Relaxed crystal structures

Na3Tl (I4/mmm), relaxed in r2SCAN:
{"group": "I4/mmm", "cell": {"a": 4.905, "c": 9.749}, "sites": [["Na", "2a", 0, 0, 0], ["Na", "4d", 0, 0.5, 0.25], ["Tl", "2b", 0, 0, 0.5]]}

Na2Tl (I4/mmm), relaxed in r2SCAN:
{"group": "I4/mmm", "cell": {"a": 3.973, "c": 10.924}, "sites": [["Tl", "2a", 0, 0, 0], ["Na", "4e", 0, 0, 0.3433]]}

Na2Tl (P-3m1), relaxed in r2SCAN:
{"group": "P-3m1", "cell": {"a": 3.593, "c": 8.409}, "sites": [["Tl", "1a", 0, 0, 0], ["Na", "2d", "1/3", "2/3", 0.3106]]}

Na3Tl2 (R-3m), relaxed in r2SCAN:
{"group": "R-3m", "cell": {"a": 5.31, "c": 16.527}, "sites": [["Na", "3a", 0, 0, 0], ["Na", "6c", 0, 0, 0.4053], ["Tl", "6c", 0, 0, 0.203]]}

KNa2Tl2 (R-3m), relaxed in r2SCAN:
{"group": "R-3m", "cell": {"a": 5.412, "c": 17.848}, "sites": [["K", "3a", 0, 0, 0], ["Na", "6c", 0, 0, 0.4134], ["Tl", "6c", 0, 0, 0.2042]]}

Na2Tl (P-3m1), relaxed in r2SCAN:
{"group": "P-3m1", "cell": {"a": 5.443, "c": 3.291}, "sites": [["Tl", "1a", 0, 0, 0], ["Na", "2d", "1/3", "2/3", 0.357]]}

Na2Tl (P-3m1), relaxed in r2SCAN:
{"group": "P-3m1", "cell": {"a": 5.383, "c": 6.692}, "sites": [["Tl", "2d", "1/3", "2/3", 0.1076], ["Na", "2c", 0, 0, 0.2259], ["Na", "2d", "1/3", "2/3", 0.6188]]}

NaLiTl (P-3m1), relaxed in r2SCAN:
{"group": "P-3m1", "cell": {"a": 4.989, "c": 6.607}, "sites": [["Tl", "2d", "1/3", "2/3", 0.1149], ["Li", "2c", 0, 0, 0.2002], ["Na", "2d", "1/3", "2/3", 0.6203]]}

Na2LiTl2 (I4/mmm), relaxed in r2SCAN:
{"group": "I4/mmm", "cell": {"a": 3.52, "c": 21.261}, "sites": [["Li", "2a", 0, 0, 0], ["Tl", "4e", 0, 0, 0.421], ["Na", "4e", 0, 0, 0.1798]]}

Na2LiTl2 (I4/mmm), relaxed in PBE:
{"group": "I4/mmm", "cell": {"a": 3.583, "c": 21.293}, "sites": [["Li", "2a", 0, 0, 0], ["Tl", "4e", 0, 0, 0.4198], ["Na", "4e", 0, 0, 0.1828]]}

Na2Tl (Cmcm), relaxed in r2SCAN:
{"group": "Cmcm", "cell": {"a": 5.381, "b": 11.771, "c": 5.278}, "sites": [["Tl", "4c", 0, 0.0777, 0.25], ["Na", "4c", 0, 0.4212, 0.25], ["Na", "4c", 0, 0.7596, 0.25]]}

Na3Tl2Te (P-3m1), relaxed in PBE:
{"group": "P-3m1", "cell": {"a": 5.4, "c": 7.215}, "sites": [["Na", "1a", 0, 0, 0], ["Te", "1b", 0, 0, 0.5], ["Tl", "2d", "1/3", "2/3", 0.92], ["Na", "2d", "1/3", "2/3", 0.3807]]}

KNaTl (Cmcm), relaxed in r2SCAN:
{"group": "Cmcm", "cell": {"a": 5.66, "b": 13.577, "c": 5.608}, "sites": [["Tl", "4c", 0, 0.0625, 0.25], ["Na", "4c", 0, 0.4463, 0.25], ["K", "4c", 0, 0.76, 0.25]]}

NaLiTl (Cmcm), relaxed in r2SCAN:
{"group": "Cmcm", "cell": {"a": 4.85, "b": 12.229, "c": 4.912}, "sites": [["Tl", "4c", 0, 0.0771, 0.25], ["Li", "4c", 0, 0.4401, 0.25], ["Na", "4c", 0, 0.7534, 0.25]]}

Na2Tl (Immm), relaxed in r2SCAN:
{"group": "Immm", "cell": {"a": 3.477, "b": 10.283, "c": 4.779}, "sites": [["Tl", "2a", 0, 0, 0], ["Na", "4g", 0, 0.3412, 0]]}

Na3HgTl (R3m), relaxed in r2SCAN:
{"group": "R3m", "cell": {"a": 5.261, "c": 16.188}, "sites": [["Na", "3a", 0, 0, 0], ["Na", "3a", 0, 0, 0.4121], ["Na", "3a", 0, 0, 0.6017], ["Tl", "3a", 0, 0, 0.1969], ["Hg", "3a", 0, 0, 0.8062]]}
